Relaxed surfaces of MgV2O6 (P-1)

Miller indices refer to the conventional cell with roughly a = 4.8 Å, b = 7.2 Å, c = 8.8 Å, alpha = 102.1°, beta = 90.1°, gamma = 94.7°. A slab's termination, or an adsorbate's site, needn't be the most stable one. Unless it was free, the lattice is the bulk crystal's, which may come from another functional.

A (010) slab (6 Mg, 36 O and 12 V atoms), relaxed in r2SCAN with the first 24 atoms held:
54
Lattice="4.8223 0 0 0.0734 8.9287 0 0 0 28.8675" pbc="T T F"
O 3.552 3.03 12.023
O 3.557 6.065 12.007
O 1.213 1.928 12.086
O 1.22 7.181 12.091
O 3.832 0.032 12.163
O 1.328 4.545 12.498
V 2.136 2.93 12.942
V 2.145 6.18 12.936
V 3.647 0.059 13.832
O 2.782 1.569 14.22
O 2.832 7.496 14.23
O 3.35 4.542 14.299
O 0.31 0.072 14.568
O 0.877 3.044 14.647
O 0.901 6.046 14.638
V 4.834 4.554 15.036
V 1.523 1.683 15.926
V 1.588 7.362 15.931
O 2.331 0.068 16.37
O 4.65 4.582 16.704
O 0.108 1.583 16.845
O 2.446 2.685 16.781
O 2.513 6.361 16.776
O 0.175 7.477 16.861
O 3.824 2.958 7.273
O 1.174 4.583 7.531
O 1.208 1.386 7.602
V 0.418 2.991 7.971
O 2.197 7.418 8.194
V 1.752 0.167 8.741
V 1.725 5.757 8.724
O 3.004 0.794 9.582
O 2.902 5.042 9.587
O 0.204 3.043 9.673
O 0.457 6.012 9.811
O 0.612 8.908 9.88
Mg 4.402 1.535 10.866
Mg 4.501 7.496 10.909
Mg 4.442 4.525 10.956
Mg 4.04 0.088 17.912
Mg 4.08 3.078 18.001
Mg 4.054 6.046 17.959
O 3.121 4.634 18.987
O 3.276 7.53 19.057
O 3.455 1.571 19.195
O 0.656 3.819 19.285
O 0.831 8.5 19.281
V 1.907 4.446 20.126
V 2.008 7.785 20.144
O 1.536 6.124 20.673
V 3.242 1.623 20.897
O 2.485 0.03 21.336
O 2.451 3.227 21.266
O 4.658 1.655 21.595

A (110) slab (9 Mg, 54 O and 18 V atoms), relaxed in r2SCAN:
81
Lattice="8.8757 0 0 -1.5038 8.8014 0 0 0 27.7862" pbc="T T F"
O -0.676 5.817 7.293
O 5.503 2.741 7.941
O 4.625 7.859 7.91
O 5.4 5.356 8.483
V -0.862 5.788 8.852
V 5.417 3.698 9.181
V 4.905 6.957 9.163
O 7.492 4.114 9.376
O 6.982 7.226 9.354
O 0.685 6.021 9.575
O 3.757 3.535 9.742
O 3.327 6.579 9.803
O 1.524 0.187 9.913
O 1.023 3.189 10.038
Mg 1.672 7.721 10.024
Mg 2.619 1.911 10.078
O 4.21 0.642 10.208
Mg 2.323 4.868 10.252
O 5.306 8.436 10.528
O 6.27 2.469 10.586
V 7.394 8.534 10.643
V 8.323 3.089 10.702
V 5.671 0.887 11.05
O 5.542 5.361 11.23
O 8.516 1.37 11.455
O -1.096 7.61 11.898
O 2.624 2.177 12.048
O -0.536 4.063 11.973
O 1.731 7.315 11.983
O 2.474 4.816 12.363
O 5.425 0.825 12.694
V 5.255 5.285 12.822
O 4.668 3.643 13.227
V 2.604 3.195 13.298
V 2.064 6.396 13.266
O 4.156 6.636 13.271
Mg -0.177 1.354 13.663
O 6.695 5.509 13.678
O 7.12 2.626 13.915
O 1.02 3.032 13.872
O 0.536 6.009 13.887
Mg -1.12 7.23 13.893
O 6.099 8.45 13.899
O 1.444 0.149 14.108
Mg -0.559 4.304 14.123
V 5.536 2.463 14.488
O 2.48 7.824 14.515
V 4.572 8.064 14.52
O 3.472 2.015 14.559
V 2.884 0.373 14.965
O 2.714 4.834 15.092
O 5.666 0.842 15.423
O 5.515 3.481 15.738
O -0.2 1.595 15.813
O 4.905 7.145 15.803
O -1.143 6.849 15.888
O -0.377 4.288 16.331
O 2.598 0.297 16.557
V 2.469 4.771 16.737
V -0.183 2.569 17.084
V -0.758 5.925 17.143
O 1.87 3.189 17.2
O 1.33 6.024 17.258
Mg 5.817 0.79 17.534
O 3.93 5.016 17.578
O 7.116 2.469 17.748
Mg 5.52 3.748 17.708
Mg 4.964 6.738 17.762
O 6.616 5.471 17.874
O 4.382 2.123 18.044
O 3.309 7.881 17.983
O 5.951 8.438 18.211
O 0.647 1.544 18.41
O -0.346 7.233 18.432
V 2.723 1.96 18.606
V 1.731 7.503 18.623
V -1.378 8.671 18.934
O 2.739 0.302 19.303
O 2.637 2.917 19.845
O 2.01 6.6 19.876
O 7.312 8.643 20.494

A (100) slab (9 Mg, 54 O and 18 V atoms), relaxed in r2SCAN:
81
Lattice="7.1962 0 0 -1.904 8.7236 0 0 0 30.5665" pbc="T T F"
O 0.464 3.682 7.07
O -0.71 8.441 7.071
O 0.787 6.269 7.562
V 0.16 7.819 8.223
V 0.888 4.602 8.268
O 2.944 0.608 8.935
O 2.293 3.551 9.009
O -0.378 4.441 9.448
O -0.944 7.392 9.484
V 2.257 1.986 9.78
O 1.858 6.341 9.77
O 0.585 1.623 9.915
Mg 6.308 2.838 10.514
Mg 5.085 8.624 10.51
Mg 5.907 5.785 10.613
O 4.165 6.875 10.994
O 5.476 1.086 11.154
O 4.873 4.104 11.245
V 2.523 6.537 11.214
O 2.962 2.099 11.31
O 2.386 4.95 12.026
O 1.724 7.959 11.976
O -0.99 8.448 12.146
O 0.14 3.352 12.16
O -0.03 5.993 12.275
V 4.565 0.806 12.576
V 3.906 3.952 12.633
V 0.707 4.493 13.146
V 0.008 7.656 13.131
O 4.649 2.445 13.436
O 5.596 0.026 13.544
O 4.495 5.077 13.622
O 2.817 0.539 13.849
O 2.2 3.43 13.887
O 1.576 6.348 14.32
O -0.311 4.374 14.492
O -0.958 7.335 14.486
V 2.042 1.88 14.707
O 0.396 1.55 14.792
Mg 5.9 2.69 15.172
Mg 4.773 8.529 15.283
Mg 5.55 5.644 15.395
O 3.857 6.784 15.775
V 2.211 6.455 15.86
O 5.211 0.999 16.08
O 4.564 3.961 16.075
O 2.678 1.987 16.246
O 2.053 4.905 16.68
O 1.436 7.796 16.717
O -0.242 3.258 16.945
O -1.343 8.308 17.022
O -0.395 5.889 17.13
V 4.245 0.679 17.436
V 3.546 3.841 17.421
V 0.348 4.382 17.934
V -0.312 7.528 17.99
O 4.283 2.342 18.291
O 4.113 4.983 18.406
O 3.339 8.61 18.42
O 1.867 3.385 18.54
O 2.529 0.375 18.591
O -0.62 4.231 19.322
O 1.292 6.235 19.256
V 1.73 1.797 19.352
O -1.223 7.248 19.413
O 0.088 1.459 19.572
Mg 5.543 2.549 19.954
Mg 5.141 5.496 20.053
Mg 4.46 8.434 20.057
O 3.669 6.712 20.652
O 2.395 1.993 20.797
V 1.996 6.348 20.786
O 5.197 0.942 21.083
O 4.632 3.893 21.119
O 1.961 4.783 21.558
O 1.309 7.727 21.631
V 4.093 0.516 22.343
V 3.365 3.732 22.298
O 3.467 2.066 23.004
O 3.789 4.653 23.497
O 3.059 8.617 23.495

A (120) slab (12 Mg, 72 O and 24 V atoms), relaxed in r2SCAN with the first 64 atoms held:
108
Lattice="8.929 0 0 1.4552 12.254 0 0 0 29.6331" pbc="T T F"
V 5.83 5.857 11.496
O 4.042 2.945 11.584
O 7.719 2.913 11.568
O 4.331 6.804 11.672
O 7.333 6.799 11.681
O 2.865 8.61 12.436
O 8.792 8.615 12.428
O 1.699 0.215 12.524
O 6.951 0.248 12.541
V 1.366 9.557 12.613
O 5.804 4.75 12.758
O 5.815 9.015 12.804
O 4.334 0.089 12.932
O 8.801 4.919 13.048
O 2.906 4.926 13.072
V 3.009 6.617 13.119
V 8.689 6.606 13.105
Mg 1.375 3.568 13.257
Mg 7.315 3.556 13.435
Mg 4.327 3.545 13.614
V 2.692 0.496 13.752
V 5.942 0.507 13.766
O 2.796 2.187 13.799
O 5.83 2.194 13.823
O 1.368 7.024 13.939
O 8.826 2.363 14.113
O 1.341 10.352 14.067
O 4.003 6.898 14.347
O 7.679 6.865 14.33
V 5.791 9.81 14.258
O 4.291 10.757 14.435
O 7.293 10.752 14.443
O 1.37 0.309 15.199
O 7.297 0.314 15.19
O 1.659 4.168 15.287
O 6.912 4.2 15.303
V 8.8 1.256 15.375
O 5.764 8.703 15.52
O 4.32 0.714 15.567
O 4.294 4.041 15.694
O 2.866 8.879 15.834
O 8.761 8.872 15.81
V 2.97 10.57 15.881
V 8.649 10.558 15.867
Mg 1.335 7.52 16.019
Mg 7.275 7.509 16.198
Mg 4.287 7.498 16.377
V 2.652 4.448 16.514
V 5.902 4.46 16.528
O 2.756 6.139 16.561
O 5.79 6.146 16.585
O 1.328 10.977 16.701
O 8.776 2.05 16.829
O 8.787 6.315 16.875
V 4.296 1.508 17.02
O 7.639 10.818 17.092
O 3.963 10.85 17.109
O 2.797 2.455 17.197
O 5.798 2.45 17.205
O 1.331 4.261 17.961
O 7.258 4.266 17.953
O 1.619 8.12 18.049
V 8.76 5.208 18.137
O 6.872 8.153 18.065
O 5.876 1.446 7.319
V 5.862 2.042 8.771
O 4.215 2.843 8.927
O 7.543 2.831 8.935
O 3.197 8.361 9.68
O 8.464 8.38 9.684
O 5.833 0.721 9.874
O 5.845 5.068 10.113
O 8.826 0.8 10.194
O 5.83 8.299 10.166
O 2.977 0.832 10.267
V 3.157 2.521 10.284
V 8.615 2.5 10.261
O 1.405 3.118 10.473
Mg 2.88 11.818 10.683
Mg 8.76 11.821 10.7
V 4.209 8.697 10.834
V 7.454 8.691 10.847
O 4.302 10.453 10.822
O 7.359 10.441 10.883
Mg 5.85 11.74 10.923
O 1.361 10.641 11.311
O 4.301 0.425 18.322
Mg 10.196 11.579 18.711
O 1.36 0.613 18.811
O 7.232 0.624 18.75
V 1.452 2.368 18.799
V 7.137 2.374 18.786
Mg 4.237 11.501 18.95
Mg 7.286 11.499 18.933
O 4.257 7.947 19.16
V 2.505 8.544 19.349
V 5.976 8.565 19.372
O 2.684 10.234 19.367
O 5.764 10.265 19.439
O 8.76 2.766 19.468
O 8.745 5.997 19.52
O 8.757 10.344 19.759
O 6.127 2.686 19.95
O 2.465 2.705 19.953
O 1.447 8.222 20.706
O 7.048 8.235 20.698
V 8.729 9.023 20.862
O 8.715 9.619 22.314
